Relaxed surfaces of Ra2BaZrO5 (P4/mmm)

Miller indices refer to the conventional cell with roughly a = 4.2 Å, c = 19.4 Å. A slab's termination, or an adsorbate's site, needn't be the most stable one. Unless it was free, the lattice is the bulk crystal's, which may come from another functional.

A (101) slab (12 Ba, 60 O, 24 Ra and 12 Zr atoms), relaxed in r2SCAN with the first 40 atoms held:
108
Lattice="8.3765 0 0 0 19.866 0 0 0 28.2024" pbc="T T F"
O 2.094 9.05 12.054
O 6.282 9.05 12.054
Ra 0 18.983 12.054
Ra 4.188 18.983 12.054
O 0 1.83 12.639
O 4.188 1.83 12.639
Ba 2.094 11.769 12.641
Ba 6.282 11.769 12.641
Zr 0 3.923 13.091
O 2.094 3.933 13.093
Zr 4.188 3.923 13.091
O 6.282 3.933 13.093
O 0 13.726 13.063
O 4.188 13.726 13.063
O 0 5.977 13.534
O 4.188 5.977 13.534
Ra 2.094 15.774 13.504
Ra 6.282 15.774 13.504
Ra 0 8.609 14.101
Ra 4.188 8.609 14.101
O 2.094 18.541 14.101
O 6.282 18.541 14.101
Ra 2.094 1.443 14.698
Ra 6.282 1.443 14.698
O 0 11.24 14.669
O 4.188 11.24 14.669
O 0 3.491 15.14
O 4.188 3.491 15.14
Zr 0 13.294 15.112
O 2.094 13.284 15.11
Zr 4.188 13.294 15.112
O 6.282 13.284 15.11
Ba 2.094 5.448 15.562
Ba 6.282 5.448 15.562
O 0 15.387 15.563
O 4.188 15.387 15.563
O 2.094 8.167 16.148
O 6.282 8.167 16.148
Ra 0 18.1 16.148
Ra 4.188 18.1 16.148
Ra 8.152 0.238 8.224
Ba 2.085 12.701 8.625
O 8.347 2.607 8.795
O 4.204 2.82 8.835
O 2.084 10.426 8.787
Ba 6.278 12.887 8.755
O 2.068 4.792 8.933
O 6.295 4.852 8.914
O 4.307 14.634 8.93
O 8.259 14.653 8.926
Zr 4.188 4.789 9.067
Zr 8.366 4.787 9.113
Ra 2.04 16.596 9.424
Ra 6.275 16.638 9.488
O 0.014 6.722 9.735
O 4.161 6.775 9.786
O 1.542 19.154 9.825
Ra 0.141 9.321 10.067
Ra 4.058 9.338 10.059
O 6.472 19.212 10.124
Ra 2.159 2.288 10.418
Ra 6.188 2.335 10.532
O 4.423 12.199 10.475
O 8.121 12.183 10.462
O 8.372 4.308 11.04
O 2.089 14.078 10.955
Zr 4.183 14.197 10.981
Zr 8.366 14.192 10.993
O 4.187 4.362 11.062
O 6.274 14.354 11.051
O 4.086 16.337 11.33
Ba 2.109 6.272 11.43
Ba 6.261 6.361 11.405
O 0.086 16.273 11.354
O 4.275 0.944 16.848
Ba 2.073 10.856 16.798
Ba 6.297 10.945 16.773
O 8.274 0.88 16.873
O 8.375 12.855 17.14
O 2.086 2.863 17.152
Zr 4.178 3.025 17.209
Zr 8.371 3.02 17.221
O 6.278 3.139 17.247
O 4.183 12.909 17.162
O 0.234 5.018 17.728
O 3.933 5.034 17.74
Ra 2 14.882 17.67
Ra 6.348 14.929 17.785
Ra 4.329 7.896 18.135
Ra 8.246 7.879 18.143
O 2.284 17.871 18.078
O 8.349 10.442 18.416
O 5.73 17.929 18.377
O 4.203 10.495 18.467
Ra 2.086 0.579 18.714
Ra 6.228 0.621 18.778
Zr -0.001 12.429 19.135
Zr 4.178 12.43 19.09
O 0.119 2.583 19.272
O 4.071 2.564 19.276
O 2.107 12.365 19.288
O 6.256 12.425 19.269
Ba 2.09 4.33 19.447
O 6.272 6.791 19.415
O 0.016 14.397 19.368
O 4.159 14.61 19.407
Ba 6.273 4.516 19.578
Ra 3.964 16.979 19.978

A (310) slab (16 Ba, 80 O, 32 Ra and 16 Zr atoms), relaxed in r2SCAN with the first 54 atoms held:
144
Lattice="13.2444 0 0 0 19.4195 0 0 0 25.8533" pbc="T T F"
O 3.311 4.926 11.271
O 9.933 4.926 11.271
O 3.311 14.493 11.271
O 9.933 14.493 11.271
Ra 1.324 0 11.933
O 7.947 0 11.933
O 1.324 2.776 11.933
Ra 7.947 2.831 11.933
Zr 1.324 4.916 11.933
Ba 7.947 6.928 11.933
O 1.324 7.018 11.933
Ra 1.324 9.71 11.933
O 7.947 9.71 11.933
O 1.324 12.401 11.933
Ba 7.947 12.491 11.933
Zr 1.324 14.503 11.933
O 1.324 16.644 11.933
Ra 7.947 16.588 11.933
O 5.96 4.926 12.596
O 12.582 4.926 12.596
O 5.96 14.493 12.596
O 12.582 14.493 12.596
O 3.973 0 13.258
Ra 10.596 0 13.258
Ra 3.973 2.831 13.258
O 10.596 2.776 13.258
Zr 10.596 4.916 13.258
Ba 3.973 6.928 13.258
O 10.596 7.018 13.258
O 3.973 9.71 13.258
Ra 10.596 9.71 13.258
O 10.596 12.401 13.258
Ba 3.973 12.491 13.258
Zr 10.596 14.503 13.258
Ra 3.973 16.588 13.258
O 10.596 16.644 13.258
O 1.987 4.926 13.92
O 8.609 4.926 13.92
O 1.987 14.493 13.92
O 8.609 14.493 13.92
O 0 0 14.582
Ra 6.622 0 14.582
Ra 0 2.831 14.582
O 6.622 2.776 14.582
Zr 6.622 4.916 14.582
Ba 0 6.928 14.582
O 6.622 7.018 14.582
O 0 9.71 14.582
Ra 6.622 9.71 14.582
O 6.622 12.401 14.582
Ba 0 12.491 14.582
Zr 6.622 14.503 14.582
Ra 0 16.588 14.582
O 6.622 16.644 14.582
O 0.568 3.127 7.625
O 0.568 16.292 7.625
O 0.676 6.754 7.654
O 0.676 12.666 7.654
Ra 0.321 0 7.944
Zr 13.182 4.955 8.035
Ra 0.357 9.71 7.969
Zr 13.182 14.465 8.035
Ra 6.616 2.663 8.142
Ra 6.616 16.757 8.142
Ba 6.576 7.15 8.248
Ba 6.576 12.269 8.248
O 6.811 9.71 8.543
O 6.845 0 8.556
O 4.555 4.978 8.63
O 11.286 5.003 8.629
O 4.555 14.442 8.63
O 11.286 14.416 8.629
O 9.123 2.873 9.123
O 9.123 16.546 9.123
O 9.034 6.955 9.169
O 9.034 12.465 9.169
Ra 2.703 2.857 9.326
Ra 2.703 16.563 9.326
O 2.367 0 9.378
Zr 9.352 4.928 9.389
Ba 2.714 6.925 9.377
O 2.429 9.71 9.394
Ba 2.714 12.495 9.377
Zr 9.352 14.491 9.389
Ra 9.228 0 9.489
Ra 9.229 9.71 9.492
O 7.285 4.889 9.7
O 7.285 14.53 9.7
O 0.687 4.928 9.862
O 0.687 14.492 9.862
O 12.175 0 10.083
O 12.178 9.71 10.163
O 5.382 2.76 10.412
O 5.382 16.66 10.412
O 5.421 7.033 10.486
O 5.421 12.387 10.486
Zr 5.292 4.914 10.574
Zr 5.292 14.506 10.574
Ra 11.961 2.771 10.739
Ra 11.961 16.649 10.739
Ra 5.277 0 10.829
Ba 11.983 7.004 10.82
Ba 11.983 12.416 10.82
Ra 5.266 9.71 10.878
O 4.612 4.906 14.998
O 4.612 14.513 14.998
O 11.249 4.889 15.144
O 11.249 14.531 15.144
O 9.71 0 15.575
O 2.862 7.03 15.638
O 9.645 9.71 15.588
O 2.862 12.389 15.638
O 2.849 2.775 15.716
O 2.849 16.644 15.716
Ra 2.744 0 15.891
Ra 2.704 9.71 15.904
Zr 2.654 4.926 16.034
Zr 2.654 14.493 16.034
Ba 9.256 6.804 16.109
Ba 9.256 12.616 16.109
Ra 9.214 2.96 16.179
Ra 9.214 16.46 16.179
O 0.657 4.938 16.434
O 0.657 14.482 16.434
O 5.141 0 16.631
O 7.097 4.931 16.551
O 7.097 14.488 16.551
O 5.13 9.71 16.661
O 11.84 7.013 16.792
O 11.84 12.407 16.792
O 11.845 2.798 16.897
O 11.845 16.621 16.897
Ra 11.856 0 16.981
Ba 5.216 6.926 17.031
Ra 11.821 9.71 16.989
Ba 5.216 12.494 17.031
Ra 5.22 2.893 17.143
Zr 11.898 4.913 17.102
Zr 11.898 14.507 17.102
Ra 5.22 16.526 17.143
O 3.739 4.965 17.684
O 10.057 4.956 17.731
O 3.739 14.454 17.684
O 10.057 14.464 17.731
